Relaxed structures from a DFT study of perovskite SrHfO3; (111) film at +2% biaxial strain

They can include metastable forms, forms that only their symmetry keeps from distorting, and reference structures, such as a clean host or a free molecule. Many lattices were held, and may come from another functional. Learned potentials proposed many of the starting structures, and made any amorphous part.

A crystal, started in the perovskite structure (SrHfO3), loosely relaxed in PBEsol while clamped as a (111) film:
{"group": "P2_1/c", "cell": {"a": 8.2, "b": 5.873, "c": 5.762, "beta": 91.85}, "sites": [["Hf", "2c", 0, 0, 0.5], ["Hf", "2d", 0.5, 0, 0.5], ["O", "4e", 0.0377, 0.7232, 0.2789], ["O", "4e", 0.2499, 0.0712, 0.4856], ["O", "4e", 0.4626, 0.7197, 0.2802], ["Sr", "4e", 0.2503, 0.5049, 0.5223]]}

A crystal, started in the perovskite structure (SrHfO3), relaxed in PBEsol while clamped as a (111) film:
{"group": "P2_1/c", "cell": {"a": 5.729, "b": 5.873, "c": 9.86, "beta": 123.6}, "sites": [["Hf", "2b", 0.5, 0, 0], ["Hf", "2c", 0, 0, 0.5], ["O", "4e", 0.1812, 0.5181, 0.2511], ["O", "4e", 0.2534, 0.2178, 0.0377], ["O", "4e", 0.3209, 0.7159, 0.0369], ["Sr", "4e", 0.2604, 0.5321, 0.7523]]}

A crystal, started in the perovskite structure (SrHfO3), relaxed in r2SCAN+rVV10 while clamped as a (111) film:
{"group": "P2_1/c", "cell": {"a": 5.74, "b": 5.879, "c": 9.876, "beta": 123.65}, "sites": [["Hf", "2b", 0.5, 0, 0], ["Hf", "2c", 0, 0, 0.5], ["O", "4e", 0.1846, 0.5159, 0.251], ["O", "4e", 0.2523, 0.2188, 0.0355], ["O", "4e", 0.3179, 0.717, 0.035], ["Sr", "4e", 0.2592, 0.5289, 0.7521]]}

A crystal, started in the perovskite structure (SrHfO3), relaxed in LDA while clamped as a (111) film:
{"group": "P2_1/c", "cell": {"a": 5.677, "b": 5.823, "c": 9.77, "beta": 123.56}, "sites": [["Hf", "2b", 0.5, 0, 0], ["Hf", "2c", 0, 0, 0.5], ["O", "4e", 0.1787, 0.5195, 0.2513], ["O", "4e", 0.2531, 0.2162, 0.0393], ["O", "4e", 0.3242, 0.714, 0.0384], ["Sr", "4e", 0.2611, 0.5345, 0.7524]]}
